Relaxed structures from a DFT study of interstitial H near the interface of pseudomorphic Si0.5Ge0.5 on Si(001)

They can include metastable forms and reference structures, such as a clean host or a free molecule. Learned potentials proposed many of the starting structures, and made any amorphous part.

A periodic cell (Ge60HSi180, charge -1), relaxed in r2SCAN:
241
Lattice="12.174 0 0 0 12.174 0 0 0 33.1968" pbc="T T T"
Ge 7.908 0.595 0.702
Si 11.589 1.817 0.686
Si 3.043 3.021 0.741
Si 6.673 4.264 0.682
Ge 10.344 5.47 0.679
Ge 1.832 6.669 0.727
Si 5.464 7.962 0.699
Ge 9.116 9.16 0.712
Ge 0.626 10.31 0.71
Si 4.266 11.57 0.736
Ge 0.025 0.019 2.12
Si 3.652 1.206 2.121
Ge 7.251 2.453 2.118
Ge 10.996 3.627 2.11
Si 2.413 4.815 2.122
Ge 6.073 6.107 2.063
Ge 9.784 7.315 2.139
Si 1.225 8.496 2.132
Si 4.891 9.76 2.105
Si 8.48 10.96 2.135
Si 1.862 0.612 3.523
Si 5.445 1.791 3.523
Ge 9.128 3.039 3.53
Si 0.625 4.256 3.53
Ge 4.228 5.474 3.509
Ge 7.898 6.725 3.533
Si 11.634 7.877 3.527
Ge 3.054 9.148 3.515
Si 6.682 10.359 3.516
Ge 10.319 11.552 3.514
Ge 4.862 3.616 4.948
Si 0.022 6.063 4.898
Si 3.642 7.305 4.906
Si 7.284 8.558 4.9
Ge 10.992 9.698 4.913
Si 2.464 11.001 4.912
Si 6.081 12.17 4.902
Ge 9.727 1.207 4.994
Ge 1.223 2.425 4.95
Ge 8.498 4.87 4.97
Si 7.853 0.608 6.326
Ge 1.843 6.658 6.32
Ge 5.469 7.904 6.289
Ge 9.12 9.08 6.325
Ge 0.644 10.412 6.341
Si 4.267 11.597 6.279
Si 11.575 1.812 6.381
Si 3.037 3.054 6.37
Si 6.686 4.216 6.355
Ge 10.393 5.473 6.356
Ge 3.656 1.212 7.747
Si 7.27 2.406 7.71
Si 10.991 3.621 7.732
Ge 6.075 6.051 7.746
Ge 1.202 8.519 7.747
Ge 4.855 9.781 7.699
Ge 8.548 10.977 7.721
Si 0.008 0.032 7.788
Si 2.463 4.846 7.753
Si 9.722 7.275 7.765
Si 5.494 1.857 9.136
Ge 9.125 3.013 9.079
Si 7.91 6.692 9.114
Si 10.379 11.532 9.135
Si 1.82 0.617 9.165
Ge 0.628 4.237 9.162
Si 4.246 5.446 9.152
Ge 11.531 7.887 9.194
Ge 3.043 9.154 9.174
Ge 6.701 10.364 9.153
Ge 9.73 1.165 10.535
Si 4.846 3.631 10.52
Ge 8.506 4.877 10.503
Si 2.404 10.992 10.537
Ge 6.104 0.058 10.576
Si 1.264 2.411 10.575
Si 0.037 6.061 10.584
Ge 3.65 7.268 10.575
Ge 7.319 8.493 10.566
Si 10.923 9.746 10.559
Si 3.083 3.016 11.94
Ge 6.668 4.218 11.947
Ge 10.357 5.463 11.942
Ge 0.596 10.35 11.946
Si 7.934 0.614 12.006
Ge 11.596 1.764 11.953
Si 1.835 6.619 11.982
Si 5.491 7.876 11.959
Si 9.133 9.172 11.963
Ge 4.215 11.591 11.956
Si 2.53 4.824 13.321
Ge 4.891 9.715 13.338
Si 3.634 1.238 13.359
Si 7.319 2.417 13.376
Ge 10.906 3.588 13.368
Ge 6.079 6.08 13.406
Ge 9.72 7.331 13.368
Ge 1.225 8.47 13.351
Si 8.564 10.977 13.355
Si 12.171 12.141 13.392
H 0.14 5.843 13.578
Si 0.539 4.595 14.505
Ge 1.799 0.682 14.767
Ge 5.468 1.83 14.771
Si 9.082 3.046 14.779
Si 4.247 5.443 14.792
Si 7.925 6.672 14.782
Ge 11.547 7.968 14.828
Ge 3.062 9.094 14.794
Ge 6.735 10.38 14.765
Si 10.353 11.576 14.756
Ge 1.155 2.65 16.077
Si 6.083 0.006 16.19
Ge 9.732 1.227 16.172
Si 4.86 3.664 16.187
Si 8.522 4.867 16.159
Si 3.651 7.25 16.185
Ge 7.317 8.496 16.187
Si 10.937 9.812 16.188
Ge 2.432 10.984 16.185
Ge 0.001 6.107 16.254
Si 11.595 1.857 17.541
Si 3.031 3.053 17.533
Si 6.697 4.267 17.53
Si 7.891 0.601 17.562
Si 10.314 5.459 17.58
Si 1.857 6.705 17.604
Si 5.452 7.893 17.557
Si 9.153 9.149 17.569
Si 0.581 10.371 17.566
Si 4.28 11.58 17.568
Si 12.165 0.03 18.913
Si 3.655 1.243 18.907
Si 7.299 2.443 18.909
Si 10.944 3.64 18.927
Si 2.453 4.861 18.93
Si 6.089 6.081 18.917
Si 9.738 7.307 18.919
Si 1.218 8.543 18.921
Si 4.864 9.736 18.913
Si 8.512 10.959 18.928
Si 1.828 0.622 20.269
Si 5.476 1.837 20.277
Si 9.121 3.04 20.283
Si 0.607 4.264 20.272
Si 4.269 5.477 20.289
Si 7.909 6.705 20.279
Si 11.568 7.911 20.277
Si 3.039 9.149 20.283
Si 6.688 10.342 20.282
Si 10.345 11.575 20.277
Si 6.084 0.005 21.635
Si 9.731 1.218 21.646
Si 1.216 2.441 21.636
Si 4.875 3.655 21.65
Si 8.519 4.874 21.637
Si 0.003 6.087 21.639
Si 3.652 7.312 21.636
Si 7.299 8.522 21.647
Si 10.952 9.742 21.633
Si 2.433 10.974 21.64
Si 7.908 0.606 23.003
Si 11.563 1.829 22.998
Si 3.041 3.048 23
Si 6.699 4.265 23.006
Si 10.348 5.48 22.997
Si 1.827 6.7 22.998
Si 5.473 7.917 23.004
Si 9.131 9.131 23
Si 0.605 10.354 22.995
Si 4.259 11.575 23
Si 12.17 0.003 24.36
Si 3.651 1.224 24.362
Si 7.306 2.435 24.363
Si 10.956 3.655 24.36
Si 2.434 4.874 24.361
Si 6.085 6.09 24.365
Si 9.739 7.305 24.361
Si 1.215 8.527 24.357
Si 4.866 9.745 24.36
Si 8.519 10.955 24.363
Si 1.823 0.614 25.719
Si 5.478 1.829 25.721
Si 9.132 3.042 25.723
Si 0.607 4.267 25.721
Si 4.26 5.478 25.723
Si 7.914 6.695 25.724
Si 11.564 7.917 25.721
Si 3.04 9.135 25.718
Si 6.693 10.347 25.722
Si 10.345 11.567 25.723
Si 6.085 0 27.08
Si 9.739 1.218 27.087
Si 1.217 2.441 27.081
Si 4.871 3.652 27.084
Si 8.521 4.867 27.085
Si 12.172 6.092 27.085
Si 3.648 7.306 27.078
Si 7.302 8.521 27.083
Si 10.954 9.742 27.085
Si 2.433 10.961 27.077
Si 7.908 0.608 28.443
Si 11.569 1.828 28.444
Si 3.044 3.046 28.443
Si 6.696 4.256 28.447
Si 10.347 5.478 28.445
Si 1.826 6.701 28.445
Si 5.474 7.907 28.437
Si 9.126 9.133 28.446
Si 0.611 10.354 28.439
Si 4.258 11.566 28.439
Si 0.011 0.004 29.805
Si 3.65 1.217 29.802
Si 7.299 2.428 29.811
Si 10.96 3.651 29.807
Si 2.439 4.874 29.804
Si 6.08 6.082 29.803
Si 9.73 7.303 29.804
Si 1.218 8.531 29.802
Si 4.867 9.734 29.791
Si 8.518 10.961 29.807
Si 1.837 0.605 31.176
Si 5.465 1.826 31.172
Si 9.131 3.036 31.163
Si 0.62 4.254 31.163
Si 4.26 5.478 31.176
Si 7.899 6.695 31.164
Si 11.561 7.918 31.152
Si 3.049 9.132 31.163
Si 6.684 10.347 31.158
Si 10.355 11.572 31.155
Si 9.766 1.22 32.526
Si 1.236 2.433 32.539
Si 4.846 3.646 32.545
Si 8.486 4.854 32.512
Si 0.006 6.09 32.494
Si 3.668 7.317 32.529
Si 7.278 8.522 32.52
Si 10.955 9.745 32.505
Si 2.472 10.956 32.535
Si 6.056 12.163 32.522

A periodic cell (Ge60HSi180, charge -1), relaxed in r2SCAN:
241
Lattice="12.174 0 0 0 12.174 0 0 0 33.1968" pbc="T T T"
Ge 7.906 0.6 0.701
Si 11.587 1.822 0.686
Si 3.041 3.026 0.74
Si 6.671 4.269 0.681
Ge 10.342 5.475 0.678
Ge 1.83 6.674 0.725
Si 5.462 7.967 0.698
Ge 9.114 9.165 0.711
Ge 0.624 10.315 0.709
Si 4.264 11.576 0.735
Ge 0.023 0.025 2.12
Si 3.649 1.212 2.119
Ge 7.249 2.458 2.117
Ge 10.993 3.632 2.109
Si 2.411 4.821 2.12
Ge 6.07 6.112 2.061
Ge 9.782 7.321 2.138
Si 1.224 8.502 2.131
Si 4.889 9.766 2.104
Si 8.478 10.966 2.133
Si 1.859 0.621 3.522
Si 5.441 1.799 3.522
Ge 9.124 3.047 3.529
Si 0.623 4.264 3.529
Ge 4.225 5.482 3.507
Ge 7.894 6.733 3.531
Si 11.632 7.886 3.526
Ge 3.051 9.156 3.514
Si 6.678 10.369 3.515
Ge 10.316 11.561 3.513
Si 6.077 0.006 4.902
Ge 1.22 2.434 4.95
Ge 4.857 3.625 4.947
Si 0.02 6.072 4.896
Si 3.64 7.314 4.904
Si 7.28 8.567 4.897
Ge 10.989 9.707 4.912
Si 2.462 11.01 4.91
Ge 9.725 1.216 4.994
Ge 8.494 4.879 4.969
Si 7.848 0.621 6.325
Ge 1.84 6.67 6.318
Ge 5.465 7.916 6.288
Ge 9.115 9.092 6.321
Ge 0.641 10.427 6.339
Si 4.262 11.61 6.279
Si 11.572 1.823 6.38
Si 3.033 3.064 6.371
Si 6.681 4.228 6.354
Ge 10.39 5.484 6.352
Si 7.264 2.42 7.71
Si 10.986 3.633 7.731
Ge 6.072 6.064 7.745
Ge 1.2 8.534 7.742
Ge 4.85 9.793 7.698
Ge 8.541 10.988 7.717
Si 0.005 0.047 7.789
Ge 3.651 1.223 7.75
Si 2.458 4.86 7.752
Si 9.717 7.288 7.759
Si 5.49 1.869 9.137
Ge 9.123 3.019 9.078
Si 4.245 5.45 9.15
Si 7.909 6.704 9.113
Si 10.37 11.549 9.13
Si 1.812 0.639 9.172
Ge 0.625 4.246 9.16
Ge 11.524 7.91 9.185
Ge 3.035 9.174 9.174
Ge 6.696 10.375 9.152
Ge 9.731 1.176 10.536
Si 4.834 3.637 10.523
Ge 8.502 4.883 10.501
Si 2.396 11.012 10.542
Ge 6.097 0.068 10.576
Si 1.254 2.434 10.589
Si 0.034 6.086 10.566
Ge 3.665 7.285 10.564
Ge 7.315 8.504 10.565
Si 10.915 9.766 10.553
Ge 6.663 4.226 11.946
Ge 10.342 5.529 11.928
Ge 0.577 10.386 11.945
Si 7.929 0.627 12
Ge 11.572 1.825 11.967
Si 3.058 3.072 11.958
Si 1.83 6.682 11.952
Si 5.492 7.892 11.966
Si 9.125 9.197 11.958
Ge 4.207 11.618 11.96
Si 2.496 4.915 13.319
Ge 1.204 8.502 13.345
Ge 4.881 9.732 13.339
Si 12.154 0.006 13.39
Si 3.626 1.272 13.361
Si 7.317 2.426 13.373
Ge 10.874 3.681 13.366
Ge 6.075 6.086 13.407
Ge 9.709 7.369 13.37
Si 8.556 10.993 13.353
H 1.154 2.691 13.601
Si 0.746 3.955 14.511
Ge 1.826 0.607 14.765
Ge 5.471 1.825 14.768
Si 9.072 3.074 14.778
Si 4.235 5.471 14.792
Si 7.924 6.669 14.782
Ge 11.568 7.888 14.831
Ge 3.065 9.061 14.791
Ge 6.733 10.38 14.764
Si 10.361 11.55 14.754
Ge 9.733 1.222 16.149
Ge 0.067 5.891 16.073
Si 6.083 0.004 16.191
Si 4.861 3.669 16.169
Si 8.521 4.874 16.174
Si 3.649 7.243 16.205
Ge 7.317 8.493 16.185
Si 10.954 9.763 16.171
Ge 2.446 10.929 16.197
Ge 1.236 2.429 16.259
Si 6.689 4.272 17.529
Si 10.365 5.463 17.521
Si 1.807 6.669 17.544
Si 7.896 0.602 17.555
Si 11.548 1.825 17.597
Si 3.091 3.057 17.596
Si 5.455 7.893 17.562
Si 9.162 9.134 17.561
Si 0.583 10.337 17.566
Si 4.288 11.561 17.572
Si 3.674 1.214 18.93
Si 7.299 2.442 18.902
Si 10.936 3.66 18.924
Si 2.446 4.88 18.932
Si 6.087 6.08 18.921
Si 9.755 7.282 18.895
Si 1.213 8.501 18.903
Si 4.873 9.729 18.923
Si 8.52 10.952 18.916
Si 12.164 12.164 18.928
Si 1.829 0.606 20.273
Si 5.492 1.825 20.288
Si 9.119 3.042 20.28
Si 0.608 4.255 20.271
Si 4.267 5.479 20.291
Si 7.923 6.695 20.266
Si 11.568 7.895 20.272
Si 3.034 9.129 20.27
Si 6.7 10.335 20.281
Si 10.341 11.557 20.286
Si 9.732 1.214 21.64
Si 1.216 2.431 21.634
Si 4.873 3.65 21.647
Si 8.518 4.87 21.637
Si 0.003 6.077 21.64
Si 3.653 7.31 21.64
Si 7.31 8.511 21.64
Si 10.954 9.724 21.634
Si 2.434 10.954 21.636
Si 6.096 12.167 21.64
Si 7.915 0.601 23.006
Si 11.563 1.823 22.996
Si 3.041 3.041 22.997
Si 6.697 4.262 23.005
Si 10.348 5.472 22.998
Si 1.827 6.694 22.998
Si 5.479 7.913 23
Si 9.133 9.121 23.002
Si 0.606 10.344 22.994
Si 4.262 11.564 22.995
Si 3.652 1.216 24.357
Si 7.306 2.432 24.362
Si 10.956 3.648 24.36
Si 2.435 4.867 24.359
Si 6.086 6.087 24.363
Si 9.74 7.297 24.363
Si 1.215 8.52 24.358
Si 4.871 9.74 24.358
Si 8.524 10.949 24.363
Si 12.17 12.17 24.357
Si 1.824 0.609 25.715
Si 5.478 1.825 25.718
Si 9.132 3.039 25.723
Si 0.608 4.263 25.72
Si 4.259 5.475 25.721
Si 7.914 6.691 25.724
Si 11.565 7.912 25.723
Si 3.043 9.13 25.715
Si 6.695 10.344 25.721
Si 10.348 11.562 25.723
Si 9.74 1.214 27.086
Si 1.218 2.437 27.078
Si 4.871 3.649 27.081
Si 8.521 4.864 27.085
Si -0.001 6.088 27.085
Si 3.648 7.303 27.076
Si 7.303 8.518 27.082
Si 10.955 9.738 27.085
Si 2.434 10.958 27.074
Si 6.086 12.172 27.078
Si 7.908 0.607 28.442
Si 11.569 1.827 28.442
Si 3.044 3.045 28.441
Si 6.695 4.255 28.446
Si 10.347 5.477 28.445
Si 1.826 6.7 28.444
Si 5.474 7.906 28.436
Si 9.125 9.132 28.445
Si 0.612 10.352 28.438
Si 4.258 11.565 28.437
Si 0.011 0.004 29.803
Si 3.65 1.217 29.8
Si 7.298 2.428 29.81
Si 10.96 3.65 29.806
Si 2.439 4.874 29.802
Si 6.079 6.081 29.801
Si 9.73 7.303 29.803
Si 1.218 8.531 29.801
Si 4.867 9.734 29.79
Si 8.517 10.961 29.806
Si 1.836 0.607 31.175
Si 5.464 1.828 31.171
Si 9.13 3.038 31.162
Si 0.619 4.256 31.162
Si 4.259 5.48 31.175
Si 7.898 6.697 31.163
Si 11.56 7.92 31.151
Si 3.048 9.134 31.162
Si 6.683 10.349 31.157
Si 10.354 11.574 31.154
Si 9.765 1.222 32.525
Si 1.235 2.436 32.538
Si 4.845 3.648 32.543
Si 8.486 4.856 32.511
Si 0.005 6.093 32.493
Si 3.667 7.319 32.527
Si 7.277 8.524 32.519
Si 10.954 9.748 32.504
Si 2.471 10.959 32.534
Si 6.055 12.165 32.52

A periodic cell (Ge60HSi180, charge -1), relaxed in r2SCAN:
241
Lattice="12.174 0 0 0 12.174 0 0 0 33.1968" pbc="T T T"
Ge 7.909 0.597 0.701
Si 11.589 1.821 0.689
Si 3.043 3.026 0.743
Si 6.673 4.268 0.683
Ge 10.343 5.474 0.682
Ge 1.832 6.675 0.73
Si 5.461 7.97 0.697
Ge 9.114 9.164 0.712
Ge 0.626 10.315 0.711
Si 4.268 11.578 0.733
Ge 0.024 0.024 2.123
Si 3.652 1.211 2.122
Ge 7.254 2.455 2.116
Ge 10.995 3.632 2.113
Si 2.414 4.822 2.124
Ge 6.068 6.113 2.059
Ge 9.783 7.322 2.141
Si 1.227 8.504 2.135
Si 4.892 9.771 2.103
Si 8.477 10.963 2.135
Si 1.862 0.619 3.525
Si 5.449 1.794 3.521
Ge 9.126 3.045 3.533
Si 0.625 4.263 3.531
Ge 4.229 5.48 3.512
Ge 7.889 6.737 3.528
Si 11.633 7.888 3.527
Ge 3.057 9.166 3.514
Si 6.678 10.37 3.521
Ge 10.316 11.554 3.512
Si 6.073 0.004 4.912
Ge 4.866 3.617 4.945
Si 0.023 6.074 4.894
Si 3.65 7.323 4.899
Si 7.281 8.568 4.903
Ge 10.997 9.709 4.92
Si 2.463 11.013 4.921
Ge 9.726 1.207 4.992
Ge 1.223 2.432 4.951
Ge 8.486 4.883 4.962
Si 7.851 0.618 6.329
Ge 10.38 5.491 6.338
Ge 1.849 6.689 6.304
Ge 5.469 7.914 6.299
Ge 9.119 9.092 6.323
Si 4.256 11.621 6.297
Si 11.574 1.804 6.374
Si 3.046 3.05 6.364
Si 6.685 4.223 6.358
Ge 0.64 10.441 6.356
Si 7.269 2.416 7.72
Si 10.979 3.63 7.687
Si 2.477 4.868 7.704
Ge 1.194 8.536 7.745
Ge 4.842 9.791 7.705
Ge 8.55 10.989 7.722
Si 0.041 0.065 7.819
Ge 3.61 1.219 7.783
Ge 6.078 6.056 7.756
Si 9.726 7.289 7.761
Si 5.48 1.862 9.133
Ge 9.139 3.02 9.079
Ge 0.627 4.273 9.058
Si 7.924 6.696 9.118
Ge 6.698 10.372 9.149
Si 10.386 11.552 9.13
Si 4.239 5.446 9.15
Ge 11.53 7.891 9.199
Ge 3.022 9.182 9.187
Si 1.764 0.771 9.262
Ge 9.723 1.167 10.544
Si 4.859 3.637 10.529
Ge 8.528 4.88 10.517
Si 10.916 9.757 10.544
Si 2.376 11.054 10.51
Ge 6.095 0.063 10.574
Si 0.055 6.04 10.557
Ge 3.658 7.279 10.573
Ge 7.315 8.498 10.56
Si 1.169 2.719 10.776
H 0.731 4.033 11.677
Ge 6.683 4.224 11.949
Ge 10.389 5.476 11.941
Ge 0.592 10.357 11.924
Ge 4.2 11.589 11.938
Si 7.923 0.617 12.002
Ge 11.557 1.756 12.002
Si 3.129 3.041 11.989
Si 1.834 6.618 11.956
Si 5.495 7.875 11.96
Si 9.13 9.182 11.951
Ge 9.697 7.332 13.349
Ge 1.229 8.472 13.318
Ge 4.885 9.719 13.327
Si 8.558 10.977 13.35
Si 3.671 1.238 13.357
Si 7.332 2.422 13.377
Ge 10.94 3.631 13.411
Si 2.457 4.838 13.356
Ge 6.061 6.073 13.409
Si 12.149 12.117 13.393
Ge 1.827 0.613 14.729
Si 0.64 4.261 14.732
Ge 5.489 1.823 14.783
Si 9.09 3.064 14.789
Si 4.216 5.457 14.8
Si 7.913 6.663 14.78
Ge 11.55 7.94 14.785
Ge 3.063 9.071 14.783
Ge 6.73 10.376 14.758
Si 10.351 11.541 14.764
Ge 9.722 1.212 16.156
Ge 1.22 2.465 16.179
Si 4.869 3.67 16.174
Si 8.507 4.865 16.169
Ge 0.017 6.055 16.172
Si 3.664 7.253 16.197
Ge 7.317 8.492 16.182
Si 10.943 9.768 16.185
Ge 2.444 10.949 16.187
Si 6.092 12.171 16.196
Si 6.689 4.267 17.54
Si 10.327 5.454 17.547
Si 7.896 0.591 17.567
Si 11.557 1.827 17.564
Si 3.077 3.051 17.561
Si 1.847 6.692 17.57
Si 5.461 7.895 17.565
Si 9.155 9.13 17.567
Si 0.584 10.348 17.56
Si 4.288 11.565 17.568
Si 12.17 0.002 18.92
Si 3.664 1.218 18.919
Si 7.3 2.437 18.908
Si 10.945 3.645 18.922
Si 2.446 4.865 18.927
Si 6.087 6.079 18.924
Si 9.748 7.291 18.912
Si 1.214 8.521 18.914
Si 4.872 9.73 18.921
Si 8.521 10.947 18.926
Si 1.829 0.609 20.273
Si 5.484 1.828 20.283
Si 9.122 3.038 20.281
Si 0.607 4.256 20.274
Si 4.266 5.475 20.291
Si 7.917 6.692 20.276
Si 11.569 7.901 20.279
Si 3.039 9.133 20.277
Si 6.697 10.336 20.285
Si 10.346 11.564 20.283
Si 9.735 1.214 21.644
Si 1.216 2.432 21.637
Si 4.873 3.65 21.649
Si 8.521 4.867 21.64
Si 0.004 6.079 21.642
Si 3.652 7.306 21.64
Si 7.308 8.513 21.644
Si 10.957 9.732 21.636
Si 2.434 10.958 21.639
Si 6.09 12.17 21.638
Si 7.912 0.603 23.004
Si 11.564 1.824 22.999
Si 3.041 3.042 23
Si 6.699 4.26 23.006
Si 10.349 5.474 23
Si 1.828 6.694 23.002
Si 5.479 7.91 23.002
Si 9.133 9.126 23.002
Si 0.607 10.346 22.998
Si 4.261 11.565 22.998
Si 3.651 1.216 24.36
Si 7.306 2.432 24.364
Si 10.957 3.65 24.363
Si 2.436 4.868 24.362
Si 6.087 6.085 24.365
Si 9.742 7.3 24.363
Si 1.216 8.521 24.36
Si 4.87 9.738 24.359
Si 8.522 10.952 24.363
Si 12.171 12.172 24.361
Si 1.825 0.61 25.719
Si 5.478 1.825 25.72
Si 9.133 3.04 25.724
Si 0.608 4.263 25.723
Si 4.261 5.475 25.723
Si 7.915 6.693 25.724
Si 11.565 7.913 25.724
Si 3.043 9.13 25.718
Si 6.695 10.344 25.722
Si 10.347 11.564 25.724
Si 9.74 1.216 27.088
Si 1.219 2.438 27.082
Si 4.872 3.649 27.084
Si 8.523 4.865 27.086
Si 0 6.089 27.087
Si 3.649 7.303 27.078
Si 7.304 8.519 27.083
Si 10.955 9.74 27.086
Si 2.435 10.958 27.076
Si 6.086 12.172 27.08
Si 7.909 0.608 28.443
Si 11.57 1.828 28.445
Si 3.045 3.046 28.443
Si 6.697 4.255 28.447
Si 10.348 5.477 28.447
Si 1.826 6.7 28.446
Si 5.475 7.906 28.437
Si 9.126 9.132 28.447
Si 0.612 10.353 28.439
Si 4.259 11.566 28.439
Si 0.013 0.004 29.805
Si 3.651 1.218 29.802
Si 7.3 2.428 29.811
Si 10.961 3.651 29.809
Si 2.44 4.874 29.805
Si 6.08 6.081 29.803
Si 9.731 7.303 29.805
Si 1.218 8.532 29.803
Si 4.868 9.734 29.791
Si 8.519 10.961 29.808
Si 1.837 0.608 31.177
Si 5.466 1.829 31.171
Si 9.132 3.037 31.165
Si 0.62 4.257 31.165
Si 4.26 5.481 31.177
Si 7.899 6.696 31.165
Si 11.561 7.919 31.154
Si 3.048 9.135 31.162
Si 6.684 10.349 31.157
Si 10.356 11.574 31.155
Si 9.768 1.221 32.526
Si 1.237 2.437 32.541
Si 4.847 3.648 32.545
Si 8.487 4.856 32.512
Si 0.006 6.093 32.497
Si 3.666 7.321 32.528
Si 7.277 8.524 32.519
Si 10.955 9.748 32.506
Si 2.472 10.959 32.535
Si 6.058 12.167 32.52
